Relaxed structures from a DFT study of randomly placed Pd vacancies in PdAl (P213); 6.2 per 100 lattice sites, or 12% of the Pd sites

They can include metastable forms, forms that only their symmetry keeps from distorting, and reference structures, such as a clean host or a free molecule. Many lattices were held, and may come from another functional. Learned potentials proposed many of the starting structures, and made any amorphous part.

A periodic cell (96 Al and 84 Pd atoms), relaxed in PBEsol with the lattice free:
180
Lattice="0.0158 -9.6253 -9.6174 0.0069 -9.627 9.619 -14.4915 0.017 0.0067" pbc="T T T"
Pd -8.926 -8.913 -8.889
Pd -4.127 -8.936 -8.917
Al -6.484 -8.855 -8.059
Al -11.337 -8.854 -7.954
Pd -10.372 -11.29 -7.89
Al -1.622 -8.808 -7.945
Pd -12.793 -10.309 -6.472
Pd -7.914 -10.32 -6.531
Pd -3.103 -10.335 -6.499
Al -4.055 -7.974 -6.468
Al -13.784 -7.887 -6.528
Al -13.735 -12.75 -6.435
Al -8.882 -12.745 -6.449
Al -8.891 -7.954 -6.445
Al -5.546 -10.394 -5.622
Pd -11.357 -12.72 -5.499
Pd -6.511 -12.73 -5.535
Pd -1.712 -12.73 -5.508
Al -0.727 -10.387 -5.542
Al -10.406 -10.344 -5.531
Pd -11.369 -7.917 -5.503
Pd -6.511 -7.944 -5.508
Pd -1.676 -7.934 -5.517
Al -5.566 -5.57 -5.54
Pd -13.775 -13.699 -4.066
Pd -8.936 -13.704 -4.079
Pd -4.095 -13.708 -4.109
Al -7.974 -11.254 -4.06
Al -3.169 -11.266 -4.06
Pd -13.778 -8.901 -4.09
Pd -8.953 -8.881 -4.056
Pd -4.099 -8.908 -4.071
Al -3.133 -6.468 -4.057
Al -12.816 -6.44 -4.067
Pd -8.939 -4.092 -4.076
Pd -4.13 -4.095 -4.073
Al -7.974 -6.448 -3.982
Al -12.85 -11.23 -3.925
Al -1.647 -4.082 -3.161
Al -11.328 -4.035 -3.19
Pd -10.35 -16.128 -3.1
Pd -5.526 -16.137 -3.086
Al -11.321 -13.669 -3.133
Al -6.484 -13.68 -3.14
Al -1.623 -13.592 -3.15
Pd -10.371 -11.299 -3.111
Pd -5.543 -11.302 -3.098
Al -11.389 -8.928 -3.09
Al -6.496 -8.86 -3.117
Al -1.619 -8.871 -3.108
Pd -10.358 -6.515 -3.092
Pd -5.544 -6.489 -3.079
Pd -0.686 -6.516 -3.098
Al -6.53 -4.102 -3.108
Pd -12.779 -15.145 -1.679
Pd -7.932 -15.147 -1.673
Pd -3.084 -15.137 -1.698
Al -13.743 -12.738 -1.689
Pd -3.086 -10.326 -1.702
Al -13.7 -8.055 -1.664
Pd -12.788 -5.536 -1.675
Pd -3.1 -5.546 -1.688
Al -13.724 -3.152 -1.653
Al -8.825 -17.564 -1.599
Al -4.045 -17.58 -1.641
Al -8.919 -12.759 -1.622
Al -4.072 -12.772 -1.646
Pd -7.973 -10.329 -1.635
Al -4.022 -7.96 -1.61
Al -8.811 -3.197 -1.636
Al -4.098 -3.168 -1.632
Al -8.921 -7.983 -1.539
Al -0.702 -15.219 -0.857
Al -0.697 -10.39 -0.883
Al -10.437 -10.322 -0.775
Al -5.604 -5.545 -0.772
Pd -11.356 -17.547 -0.703
Pd -1.675 -17.533 -0.694
Al -5.609 -15.251 -0.716
Al -10.386 -15.171 -0.736
Pd -11.366 -12.686 -0.696
Pd -6.532 -12.733 -0.683
Pd -1.654 -12.734 -0.734
Al -5.583 -10.363 -0.733
Pd -11.342 -7.941 -0.679
Pd -6.561 -7.901 -0.689
Al -10.38 -5.55 -0.747
Al -0.772 -5.649 -0.733
Pd -11.344 -3.125 -0.693
Pd -1.697 -3.115 -0.714
Al -5.624 -0.801 -0.702
Al -10.402 -0.744 -0.738
Pd -13.774 -18.506 0.708
Al -7.923 -16.155 0.71
Pd -13.757 -13.715 0.7
Pd -8.936 -13.717 0.746
Pd -4.097 -13.724 0.715
Al -3.146 -11.271 0.73
Al -12.762 -11.224 0.737
Pd -13.8 -8.918 0.678
Pd -4.106 -8.915 0.716
Al -3.1 -6.54 0.686
Al -8.006 -6.422 0.715
Pd -13.78 -4.101 0.721
Pd -8.924 -4.058 0.709
Pd -4.138 -4.109 0.692
Al -7.985 -1.676 0.708
Al -12.869 -16.097 0.786
Al -3.145 -16.096 0.753
Al -8.102 -11.234 0.781
Al -12.83 -6.48 0.768
Al -3.229 -1.682 0.792
Al -12.828 -1.645 0.753
Al -1.611 -13.69 1.649
Al -11.269 -8.892 1.634
Al -6.531 -8.875 1.638
Al -1.668 -8.841 1.571
Al -1.665 -4.068 1.639
Al -6.479 -3.946 1.593
Pd -10.345 -16.123 1.709
Pd -5.524 -16.136 1.699
Al -6.487 -13.686 1.667
Al -11.278 -13.632 1.66
Pd -5.538 -11.312 1.703
Pd -0.681 -11.29 1.669
Pd -10.353 -6.507 1.702
Pd -5.538 -6.497 1.665
Pd -0.718 -6.513 1.69
Al -11.333 -4.046 1.68
Pd -0.717 -1.697 1.684
Pd -12.747 -15.106 3.109
Pd -7.938 -15.144 3.13
Pd -3.071 -15.15 3.104
Al -8.911 -12.735 3.119
Pd -12.744 -10.328 3.102
Pd -7.983 -10.336 3.113
Pd -3.111 -10.326 3.108
Al -4.068 -7.95 3.142
Pd -7.963 -5.51 3.109
Pd -3.129 -5.512 3.095
Al -4.157 -3.091 3.062
Al -4.062 -12.779 3.163
Al -13.637 -12.738 3.173
Al -13.745 -7.953 3.165
Al -8.914 -7.983 3.16
Pd -12.796 -5.509 3.151
Al -0.69 -15.224 3.981
Al -10.416 -10.474 4.022
Al -0.733 -10.367 4.049
Al -5.581 -5.532 4.031
Al -10.384 -15.153 4.072
Pd -6.505 -12.74 4.118
Pd -1.671 -12.748 4.087
Al -5.57 -10.361 4.064
Pd -11.351 -7.934 4.1
Pd -6.526 -7.918 4.087
Pd -1.696 -7.91 4.132
Al -0.756 -5.55 4.083
Al -10.413 -5.548 4.082
Pd -13.744 -13.719 5.512
Al -12.732 -11.348 5.479
Pd -13.769 -8.913 5.53
Pd -8.941 -8.914 5.546
Pd -4.097 -8.898 5.528
Al -7.991 -11.298 5.586
Al -3.143 -11.283 5.567
Al -12.893 -6.493 5.609
Al -7.985 -6.462 5.577
Al -3.147 -6.445 5.57
Pd -10.352 -11.33 6.512
Pd -5.543 -11.338 6.539
Pd -0.686 -11.333 6.493
Al -11.319 -8.879 6.468
Al -6.482 -8.872 6.475
Al -1.611 -8.823 6.494
Pd -12.774 -10.337 7.915
Pd -3.145 -10.337 7.943
Al -13.797 -7.909 7.915
Pd -7.924 -10.325 7.952
Al -0.746 -10.368 8.857

A periodic cell (96 Al and 84 Pd atoms), relaxed in PBEsol with the lattice free:
180
Lattice="4.8216 -9.633 4.8283 14.4617 4.8173 0.0043 0.0055 4.8138 14.4738" pbc="T T T"
Pd 5.552 0.721 0.719
Al 11.356 3.087 0.702
Al 3.17 0.736 1.649
Al 12.802 0.771 1.581
Pd 4.104 -1.722 1.719
Al 7.923 0.74 1.704
Pd 8.953 3.091 1.699
Pd 13.747 3.127 1.691
Pd 1.687 -0.7 3.099
Pd 11.37 -0.703 3.119
Al 5.623 1.614 3.137
Al 15.264 1.595 3.113
Pd 11.332 4.095 3.118
Al 5.59 -3.157 3.163
Al 10.396 -3.132 3.165
Al 10.391 1.624 3.221
Al 13.751 -0.77 3.983
Al 4.014 -5.559 4.059
Al 8.924 -5.56 4.077
Pd 3.136 -3.115 4.104
Pd 7.947 -3.069 4.115
Pd 12.771 -3.078 4.114
Pd 17.535 -3.093 4.113
Al 4.089 -0.738 4.051
Al 8.903 -0.665 4.099
Pd 3.121 1.69 4.095
Pd 7.948 1.704 4.117
Pd 12.762 1.67 4.115
Al 8.904 4.058 4.09
Al 13.713 4.05 4.067
Al 11.397 -6.538 5.521
Pd 5.551 -4.084 5.536
Pd 10.401 -4.112 5.541
Pd 15.172 -4.107 5.52
Pd 0.695 0.699 5.546
Pd 5.543 0.723 5.509
Pd 15.173 0.678 5.491
Al 6.472 -6.477 5.586
Al 1.664 -1.673 5.574
Al 16.014 -1.675 5.583
Al 6.497 -1.62 5.564
Al 11.277 -1.551 5.551
Al 6.517 3.192 5.632
Al 11.318 3.17 5.652
Al 17.661 -4.091 6.447
Al 8.032 0.759 6.443
Pd 4.113 -6.544 6.502
Pd 8.955 -6.517 6.515
Al 3.15 -4.074 6.465
Al 8.015 -4.064 6.491
Al 12.851 -4.002 6.503
Pd 4.128 -1.684 6.515
Pd 8.942 -1.655 6.513
Al 12.817 0.717 6.456
Al 3.153 0.751 6.48
Pd 4.135 3.117 6.537
Pd 13.737 3.104 6.523
Al 12.734 5.496 6.527
Pd 8.959 3.121 6.558
Pd 6.524 -5.536 7.947
Pd 11.36 -5.528 7.926
Al 15.156 -3.122 7.915
Pd 11.388 -0.716 7.921
Pd 16.145 -0.724 7.937
Al 10.418 1.644 7.942
Al 5.557 -7.999 7.975
Al 5.578 -3.158 7.992
Al 10.418 -3.146 7.981
Pd 1.704 -0.72 7.956
Pd 6.529 -0.708 7.961
Al 0.736 1.646 7.986
Al 15.199 1.644 7.987
Al 5.597 1.664 7.981
Al 13.742 -0.81 8.85
Al 4.068 -5.577 8.89
Al 8.926 -5.569 8.906
Pd 3.119 -3.123 8.928
Pd 7.963 -3.117 8.94
Pd 12.781 -3.13 8.945
Pd 17.563 -3.144 8.927
Al 8.918 -0.753 8.893
Al 4.071 -0.75 8.908
Pd 3.125 1.707 8.936
Pd 7.953 1.728 8.928
Pd 12.747 1.697 8.936
Al 4.088 4.078 8.891
Al 8.773 4.134 8.862
Al 13.648 4.07 8.855
Pd 12.738 6.483 8.922
Pd 10.328 5.514 10.339
Al 6.474 -6.481 10.402
Pd 5.533 -4.101 10.371
Pd 10.378 -4.111 10.414
Pd 15.165 -4.103 10.376
Al 6.495 -1.658 10.417
Al 11.329 -1.668 10.413
Al 16.112 -1.68 10.399
Pd 5.541 0.726 10.359
Pd 10.358 0.727 10.356
Pd 15.171 0.7 10.381
Al 1.646 3.163 10.403
Al 6.476 3.178 10.397
Al 11.297 3.175 10.391
Al 16.118 3.154 10.42
Pd 15.152 5.528 10.367
Al 8.002 -4.07 11.33
Al 12.774 -4.125 11.349
Al 3.158 0.742 11.324
Al 12.821 0.721 11.314
Al 17.617 0.749 11.318
Al 7.981 0.756 11.31
Pd 8.922 3.156 11.33
Al 7.971 5.637 11.259
Al 12.795 5.586 11.313
Pd 4.103 -1.713 11.393
Pd 8.958 -1.692 11.373
Pd 13.756 -1.746 11.403
Pd 18.546 -1.714 11.356
Pd 4.106 3.122 11.356
Pd 13.735 3.126 11.359
Pd 13.728 7.948 11.396
Pd 6.506 -5.53 12.782
Al 15.213 -3.276 12.818
Al 5.583 -3.153 12.838
Pd 6.513 -0.707 12.793
Pd 11.352 -0.717 12.786
Pd 16.152 -0.701 12.783
Al 5.558 1.667 12.838
Al 10.381 1.663 12.808
Pd 1.679 4.105 12.793
Pd 6.537 4.144 12.782
Pd 11.35 4.13 12.789
Pd 16.153 4.103 12.801
Al 15.183 6.479 12.834
Al 10.529 -3.197 12.852
Al 15.265 1.683 12.872
Al 10.469 6.499 12.857
Al 8.907 -0.751 13.743
Al 18.499 -0.743 13.736
Al 4.068 4.068 13.746
Al 8.87 4.107 13.724
Pd 7.974 -3.123 13.775
Al 4.025 -0.816 13.775
Al 13.697 -0.797 13.762
Pd 3.104 1.693 13.788
Pd 7.945 1.711 13.766
Pd 12.754 1.7 13.773
Al 13.695 4.043 13.774
Al 13.718 8.915 13.789
Pd 5.503 -4.106 15.172
Pd 10.385 -4.11 15.172
Al 6.491 -1.671 15.245
Al 11.392 -1.718 15.174
Al 16.116 -1.65 15.23
Pd 5.522 0.718 15.203
Pd 10.37 0.715 15.194
Pd 15.174 0.759 15.207
Al 16.179 3.126 15.241
Al 1.611 3.21 15.21
Al 11.314 3.167 15.235
Pd 10.342 5.519 15.186
Pd 15.156 5.475 15.189
Al 6.491 3.209 15.294
Al 12.834 0.792 16.148
Al 17.596 0.795 16.104
Al 7.984 -4.056 16.166
Pd 4.114 -1.704 16.184
Pd 8.97 -1.693 16.185
Pd 13.774 -1.694 16.214
Al 3.082 0.662 16.202
Al 7.984 0.766 16.151
Pd 8.903 3.162 16.202
Pd 6.54 -0.732 17.62
Pd 11.366 -0.718 17.584
Pd 16.17 -0.711 17.623
Al 15.146 1.686 17.606
Al 5.524 -3.201 17.71
Al 10.47 -3.131 17.678
Pd 7.918 -3.121 18.607
Al 13.68 -0.81 18.592

A periodic cell (96 Al and 84 Pd atoms), relaxed in PBEsol with the lattice free:
180
Lattice="-0.0131 -9.6231 -9.63 -0.0038 -9.6363 9.6432 -14.4932 -4.8276 -0.0037" pbc="T T T"
Pd -13.801 -13.722 -8.897
Al -3.194 -11.258 -8.909
Pd -5.579 -11.308 -7.951
Al -1.689 -8.873 -7.981
Al -11.369 -13.685 -7.944
Pd -0.75 -11.301 -7.91
Pd -7.94 -15.142 -6.521
Al -4.107 -12.797 -6.496
Al -8.894 -12.749 -6.474
Pd -3.125 -10.318 -6.505
Pd -12.853 -15.137 -6.426
Al -13.749 -12.768 -6.375
Al -4.032 -7.96 -6.427
Al -5.568 -15.233 -5.692
Al -10.494 -10.37 -5.63
Al -5.633 -10.373 -5.599
Pd -6.581 -7.971 -5.551
Al -10.438 -15.188 -5.547
Pd -11.383 -12.734 -5.506
Pd -6.54 -12.749 -5.53
Pd -1.732 -12.745 -5.507
Al -0.757 -10.357 -5.479
Pd -13.791 -18.536 -4.09
Al -7.99 -16.113 -4.052
Pd -4.133 -13.767 -4.114
Pd -8.941 -13.736 -4.1
Al -12.876 -11.307 -4.094
Al -8.013 -11.281 -4.088
Al -3.147 -11.258 -4.07
Pd -13.803 -8.935 -4.127
Pd -8.979 -8.943 -4.128
Pd -4.144 -8.91 -4.104
Al -3.11 -6.522 -4.106
Al -12.924 -16.071 -4.001
Al -3.249 -16.136 -4.023
Al -1.629 -8.858 -3.34
Al -11.351 -13.706 -3.16
Al -6.467 -13.736 -3.169
Al -11.366 -8.886 -3.168
Al -6.532 -8.875 -3.174
Al -11.324 -18.51 -3.129
Pd -0.736 -16.155 -3.111
Pd -10.377 -16.139 -3.105
Al -1.645 -13.641 -3.139
Pd -10.39 -11.333 -3.139
Pd -5.56 -11.315 -3.138
Pd -5.549 -6.484 -3.129
Pd -0.72 -6.52 -3.12
Al -1.629 -3.953 -3.116
Pd -12.79 -19.957 -1.675
Pd -7.966 -19.981 -1.704
Al -4.125 -17.608 -1.715
Al -13.807 -17.536 -1.719
Pd -12.782 -15.162 -1.687
Pd -7.932 -15.182 -1.696
Pd -3.144 -15.171 -1.703
Al -13.753 -12.834 -1.679
Al -4.072 -12.788 -1.684
Pd -7.98 -10.352 -1.69
Pd -12.823 -10.348 -1.7
Pd -3.098 -10.331 -1.737
Al -8.931 -7.971 -1.651
Al -4.085 -7.958 -1.673
Al -13.82 -7.91 -1.708
Pd -7.936 -5.484 -1.694
Pd -3.13 -5.508 -1.689
Al -8.927 -17.642 -1.595
Al -8.921 -12.804 -1.641
Al -4.053 -3.088 -1.646
Al -0.728 -10.42 -0.853
Al -5.558 -15.264 -0.81
Al -5.591 -10.373 -0.766
Al -5.65 -20.111 -0.724
Al -10.341 -19.945 -0.652
Pd -11.362 -17.582 -0.679
Pd -6.549 -17.597 -0.677
Pd -1.742 -17.611 -0.733
Al -10.397 -15.232 -0.707
Al -0.753 -15.205 -0.74
Pd -11.365 -12.772 -0.698
Pd -6.518 -12.767 -0.734
Pd -1.706 -12.752 -0.724
Al -10.429 -10.378 -0.747
Pd -1.703 -7.954 -0.741
Pd -11.394 -7.932 -0.714
Pd -6.547 -7.92 -0.705
Al -5.603 -5.554 -0.731
Al -0.755 -5.576 -0.73
Al -10.413 -5.547 -0.745
Pd -1.702 -3.101 -0.697
Al -7.999 -20.89 0.724
Pd -13.788 -18.56 0.712
Pd -4.151 -18.556 0.694
Pd -13.794 -13.762 0.723
Pd -8.943 -13.744 0.744
Pd -4.122 -13.748 0.711
Al -3.17 -11.288 0.719
Pd -13.787 -8.919 0.721
Pd -8.943 -8.908 0.72
Pd -4.135 -8.904 0.689
Pd -8.94 -4.093 0.719
Pd -4.143 -4.12 0.689
Al -12.824 -20.881 0.825
Al -8.023 -16.171 0.779
Al -12.828 -16.133 0.782
Al -3.181 -16.133 0.751
Al -12.829 -11.303 0.758
Al -7.983 -11.301 0.76
Al -12.853 -6.468 0.767
Al -7.989 -6.455 0.761
Al -3.223 -6.502 0.781
Al -6.52 -4.013 1.543
Al -1.68 -8.891 1.644
Pd -10.364 -20.968 1.708
Al -11.356 -18.599 1.678
Al -6.554 -18.57 1.714
Pd -10.365 -16.206 1.731
Pd -5.562 -16.169 1.719
Pd -0.707 -16.174 1.743
Al -11.336 -13.717 1.684
Al -6.491 -13.706 1.656
Al -1.655 -13.731 1.67
Pd -10.369 -11.341 1.709
Pd -5.544 -11.35 1.712
Pd -0.725 -11.343 1.705
Al -11.329 -8.88 1.669
Al -6.456 -8.827 1.678
Pd -10.401 -6.493 1.708
Pd -0.712 -6.525 1.702
Al -1.673 -4.07 1.678
Al -13.722 -17.71 3.146
Al -8.901 -17.69 3.143
Pd -3.153 -15.176 3.127
Pd -7.949 -15.141 3.136
Pd -12.78 -10.354 3.137
Pd -7.952 -10.349 3.112
Pd -3.151 -10.34 3.108
Al -4.156 -7.924 3.092
Pd -3.133 -5.551 3.12
Pd -12.807 -15.182 3.159
Al -13.757 -12.806 3.189
Al -8.838 -12.769 3.221
Al -4.079 -12.784 3.172
Al -13.758 -7.972 3.181
Al -8.9 -7.955 3.156
Pd -11.379 -17.599 4.1
Al -0.801 -15.304 4.099
Al -10.413 -15.203 4.095
Al -5.592 -15.202 4.076
Pd -11.364 -12.759 4.117
Pd -1.692 -12.77 4.138
Al -10.393 -10.389 4.088
Al -5.636 -10.438 4.091
Al -0.783 -10.412 4.1
Pd -11.361 -7.929 4.127
Pd -6.529 -7.923 4.115
Pd -1.731 -7.945 4.115
Al -0.746 -5.57 4.085
Pd -4.124 -13.739 5.533
Al -7.921 -11.339 5.513
Pd -8.918 -8.931 5.537
Pd -4.116 -8.932 5.511
Al -12.898 -16.152 5.617
Al -8.012 -16.112 5.577
Pd -13.835 -13.786 5.555
Pd -8.936 -13.727 5.561
Al -12.824 -11.308 5.597
Al -3.179 -11.278 5.58
Al -6.504 -13.646 6.382
Pd -10.385 -16.151 6.529
Al -11.353 -13.692 6.495
Pd -10.348 -11.327 6.545
Pd -5.524 -11.339 6.528
Al -1.744 -8.935 6.515
Al -6.435 -8.843 6.515
Pd -12.81 -15.173 7.955
Al -13.748 -12.801 7.992
Al -8.847 -12.751 8.04
Al -0.791 -10.403 8.798
Pd -11.372 -12.742 8.947
